Relaxed structures from a DFT study of B on Al's site next to interstitial H in AlN (P63mc)

They can include metastable forms, forms that only their symmetry keeps from distorting, and reference structures, such as a clean host or a free molecule. Many lattices were held, and may come from another functional. Learned potentials proposed many of the starting structures, and made any amorphous part.

A supercell with the defect (35 Al, 1 B, 1 H and 36 N atoms, charge +1), relaxed in r2SCAN:
73
Lattice="-7.7678 -2.6908 -4.9789 7.7678 2.6908 -4.9789 4.6607 -8.0725 4.9789" pbc="T T T"
N -1.56 -0.877 -8.062
N 1.561 -0.897 -8.046
Al -0.001 -1.791 -7.466
N 1.564 -4.462 -5.614
N 4.641 -4.494 -5.564
N -3.108 -1.803 -5.554
N -0.001 -1.792 -5.566
N 3.113 -1.784 -5.564
N -1.547 -4.519 -5.535
N 4.632 0.92 -5.534
Al 1.602 -6.246 -5.063
Al 4.66 -6.287 -4.973
Al -3.099 -3.606 -4.963
Al 0.009 -3.592 -4.99
Al 3.105 -3.571 -4.981
Al -1.554 -0.908 -4.973
Al 1.558 -0.891 -4.983
Al 4.654 -0.879 -4.964
Al 6.212 1.802 -4.987
N 1.773 -6.148 -3.177
N -4.643 -6.283 -3.092
N 4.704 -6.268 -3.075
N 7.782 -6.275 -3.099
N -3.071 -3.631 -3.059
N 0.014 -3.605 -3.085
N 6.229 -3.581 -3.101
N 3.144 -3.547 -3.078
N -1.558 -0.918 -3.079
N 1.559 -0.886 -3.08
N 7.761 -0.889 -3.08
N 4.653 -0.837 -3.06
N -1.417 -6.46 -2.96
H 0.927 -6.626 -2.897
Al -3.149 -7.22 -2.471
Al 3.187 -7.179 -2.49
Al 6.241 -7.173 -2.479
Al -4.652 -4.492 -2.481
Al -1.506 -4.53 -2.457
Al 4.683 -4.473 -2.487
Al 7.767 -4.486 -2.493
Al 1.597 -4.408 -2.489
Al -3.105 -1.812 -2.476
Al -0.002 -1.8 -2.49
Al 3.12 -1.764 -2.477
Al 6.209 -1.784 -2.479
Al 9.316 -1.794 -2.53
Al 4.649 0.963 -2.456
B -0.491 -7.462 -2.264
N -0.096 -7.234 -0.808
N -1.568 -9.886 -0.585
N 3.094 -7.186 -0.606
N 6.227 -7.156 -0.567
N -1.558 -4.484 -0.575
N 1.548 -4.49 -0.603
N 4.684 -4.483 -0.575
N 7.803 -4.464 -0.595
N 10.89 -4.489 -0.631
N -0.006 -1.8 -0.59
N 3.108 -1.795 -0.58
Al 1.522 -6.297 -0.084
Al -0.01 -9.01 -0.013
Al -1.59 -6.27 -0.014
Al 4.65 -6.281 -0.003
Al 7.753 -6.221 0.037
Al -0.005 -3.585 0.005
Al 3.118 -3.591 -0.008
Al 6.256 -3.628 0.035
Al 1.549 -0.911 0.012
N 1.524 -6.293 1.83
N 4.63 -6.296 1.89
N 7.681 -6.072 2.019
Al 3.082 -7.196 2.454
Al 6.154 -7.192 2.51

A supercell with the defect (35 Al, 1 B, 1 H and 36 N atoms, charge +1), relaxed in HSE06:
73
Lattice="-7.7678 -2.6908 -4.9789 7.7678 2.6908 -4.9789 4.6607 -8.0725 4.9789" pbc="T T T"
N -1.561 -0.877 -8.062
N 1.562 -0.897 -8.045
Al -0.001 -1.791 -7.466
N 1.564 -4.462 -5.615
N 4.641 -4.494 -5.564
N -3.109 -1.803 -5.553
N -0.001 -1.792 -5.566
N 3.113 -1.784 -5.564
N -1.547 -4.52 -5.534
N 4.631 0.921 -5.533
Al 1.603 -6.245 -5.063
Al 4.66 -6.287 -4.974
Al -3.099 -3.606 -4.963
Al 0.009 -3.592 -4.99
Al 3.105 -3.571 -4.982
Al -1.554 -0.908 -4.973
Al 1.558 -0.891 -4.983
Al 4.654 -0.879 -4.964
Al 6.211 1.802 -4.987
N 1.773 -6.147 -3.177
N -4.643 -6.283 -3.091
N 4.705 -6.267 -3.075
N 7.783 -6.275 -3.099
N -3.07 -3.632 -3.058
N 0.015 -3.606 -3.085
N 6.23 -3.581 -3.102
N 3.145 -3.545 -3.078
N -1.558 -0.919 -3.079
N 1.559 -0.886 -3.079
N 7.761 -0.889 -3.079
N 4.653 -0.835 -3.059
N -1.413 -6.463 -2.958
H 0.927 -6.622 -2.899
Al -3.149 -7.221 -2.471
Al 3.187 -7.178 -2.491
Al 6.241 -7.173 -2.479
Al -4.652 -4.493 -2.481
Al -1.506 -4.532 -2.457
Al 4.683 -4.472 -2.487
Al 7.767 -4.486 -2.493
Al 1.598 -4.407 -2.49
Al -3.105 -1.812 -2.476
Al -0.002 -1.801 -2.491
Al 3.12 -1.763 -2.477
Al 6.209 -1.784 -2.479
Al 9.316 -1.794 -2.531
Al 4.648 0.964 -2.455
B -0.494 -7.464 -2.263
N -0.098 -7.235 -0.812
N -1.568 -9.886 -0.585
N 3.093 -7.186 -0.606
N 6.227 -7.156 -0.566
N -1.558 -4.484 -0.575
N 1.548 -4.491 -0.603
N 4.685 -4.483 -0.574
N 7.803 -4.463 -0.596
N 10.891 -4.489 -0.631
N -0.006 -1.8 -0.59
N 3.108 -1.795 -0.58
Al 1.521 -6.297 -0.085
Al -0.011 -9.01 -0.014
Al -1.59 -6.271 -0.015
Al 4.65 -6.281 -0.004
Al 7.753 -6.22 0.038
Al -0.005 -3.585 0.005
Al 3.118 -3.591 -0.008
Al 6.257 -3.629 0.035
Al 1.549 -0.911 0.012
N 1.523 -6.293 1.829
N 4.63 -6.296 1.89
N 7.68 -6.067 2.022
Al 3.081 -7.196 2.453
Al 6.153 -7.192 2.51

A supercell with the defect (35 Al, 1 B, 1 H and 36 N atoms, charge +1), relaxed in PBEsol:
73
Lattice="-7.7678 -2.6908 -4.9789 7.7678 2.6908 -4.9789 4.6607 -8.0725 4.9789" pbc="T T T"
N -1.561 -0.879 -8.063
N 1.561 -0.896 -8.045
Al -0.002 -1.79 -7.467
N 1.565 -4.462 -5.615
N 4.644 -4.493 -5.564
N -3.108 -1.803 -5.554
N 0 -1.791 -5.566
N 3.113 -1.784 -5.564
N -1.548 -4.52 -5.533
N 4.631 0.92 -5.533
Al 1.601 -6.246 -5.062
Al 4.661 -6.286 -4.974
Al -3.099 -3.605 -4.963
Al 0.01 -3.591 -4.992
Al 3.106 -3.572 -4.982
Al -1.554 -0.908 -4.973
Al 1.558 -0.891 -4.985
Al 4.655 -0.88 -4.965
Al 6.212 1.802 -4.989
N 1.764 -6.152 -3.174
N -4.641 -6.282 -3.092
N 4.704 -6.267 -3.074
N 7.783 -6.274 -3.098
N -3.07 -3.632 -3.058
N 0.013 -3.605 -3.086
N 6.231 -3.58 -3.1
N 3.145 -3.548 -3.078
N -1.558 -0.919 -3.077
N 1.56 -0.886 -3.08
N 7.761 -0.889 -3.078
N 4.654 -0.836 -3.059
N -1.408 -6.46 -2.96
H 0.904 -6.636 -2.894
Al -3.145 -7.219 -2.472
Al 3.184 -7.179 -2.491
Al 6.241 -7.173 -2.479
Al -4.653 -4.492 -2.482
Al -1.506 -4.533 -2.459
Al 4.684 -4.472 -2.487
Al 7.768 -4.486 -2.49
Al 1.596 -4.409 -2.49
Al -3.105 -1.813 -2.475
Al -0.001 -1.8 -2.491
Al 3.12 -1.764 -2.478
Al 6.209 -1.784 -2.478
Al 9.317 -1.795 -2.533
Al 4.646 0.964 -2.458
B -0.49 -7.462 -2.264
N -0.094 -7.233 -0.813
N -1.566 -9.884 -0.585
N 3.093 -7.187 -0.604
N 6.227 -7.156 -0.566
N -1.558 -4.483 -0.575
N 1.547 -4.491 -0.601
N 4.685 -4.482 -0.575
N 7.803 -4.463 -0.594
N 10.892 -4.488 -0.631
N -0.005 -1.799 -0.59
N 3.107 -1.795 -0.58
Al 1.518 -6.3 -0.086
Al -0.009 -9.007 -0.013
Al -1.586 -6.27 -0.014
Al 4.649 -6.281 -0.005
Al 7.753 -6.221 0.04
Al -0.005 -3.584 0.005
Al 3.117 -3.592 -0.009
Al 6.256 -3.628 0.038
Al 1.549 -0.91 0.011
N 1.523 -6.293 1.828
N 4.632 -6.295 1.888
N 7.684 -6.065 2.02
Al 3.081 -7.195 2.452
Al 6.156 -7.191 2.508

A supercell with the defect (35 Al, 1 B, 1 H and 36 N atoms, charge +1), relaxed in RPBE:
73
Lattice="-7.7678 -2.6908 -4.9789 7.7678 2.6908 -4.9789 4.6607 -8.0725 4.9789" pbc="T T T"
N -1.562 -0.879 -8.064
N 1.561 -0.896 -8.045
Al -0.002 -1.79 -7.467
N 1.565 -4.462 -5.614
N 4.643 -4.493 -5.564
N -3.108 -1.803 -5.554
N -0.001 -1.791 -5.566
N 3.113 -1.784 -5.564
N -1.548 -4.52 -5.534
N 4.631 0.92 -5.533
Al 1.601 -6.247 -5.062
Al 4.661 -6.286 -4.975
Al -3.099 -3.605 -4.963
Al 0.009 -3.591 -4.992
Al 3.106 -3.571 -4.982
Al -1.554 -0.908 -4.973
Al 1.558 -0.891 -4.985
Al 4.655 -0.88 -4.965
Al 6.212 1.802 -4.989
N 1.761 -6.154 -3.172
N -4.641 -6.282 -3.092
N 4.703 -6.267 -3.074
N 7.783 -6.274 -3.098
N -3.07 -3.632 -3.058
N 0.013 -3.605 -3.086
N 6.231 -3.58 -3.1
N 3.145 -3.548 -3.078
N -1.558 -0.919 -3.077
N 1.56 -0.886 -3.08
N 7.761 -0.889 -3.078
N 4.654 -0.836 -3.059
N -1.409 -6.456 -2.962
H 0.908 -6.633 -2.891
Al -3.145 -7.218 -2.473
Al 3.184 -7.18 -2.49
Al 6.241 -7.173 -2.479
Al -4.653 -4.492 -2.482
Al -1.507 -4.533 -2.46
Al 4.684 -4.472 -2.487
Al 7.768 -4.486 -2.49
Al 1.595 -4.409 -2.489
Al -3.105 -1.814 -2.476
Al -0.001 -1.801 -2.492
Al 3.12 -1.764 -2.478
Al 6.209 -1.784 -2.478
Al 9.317 -1.795 -2.533
Al 4.646 0.963 -2.458
B -0.488 -7.461 -2.266
N -0.091 -7.231 -0.81
N -1.566 -9.885 -0.585
N 3.092 -7.187 -0.604
N 6.227 -7.156 -0.566
N -1.558 -4.483 -0.575
N 1.547 -4.491 -0.601
N 4.685 -4.482 -0.574
N 7.803 -4.464 -0.594
N 10.891 -4.488 -0.631
N -0.005 -1.799 -0.59
N 3.107 -1.795 -0.58
Al 1.518 -6.3 -0.085
Al -0.009 -9.007 -0.013
Al -1.586 -6.271 -0.014
Al 4.649 -6.281 -0.006
Al 7.753 -6.221 0.039
Al -0.005 -3.585 0.005
Al 3.117 -3.592 -0.009
Al 6.256 -3.628 0.037
Al 1.549 -0.91 0.011
N 1.523 -6.293 1.828
N 4.632 -6.295 1.888
N 7.687 -6.067 2.018
Al 3.081 -7.195 2.452
Al 6.157 -7.19 2.508
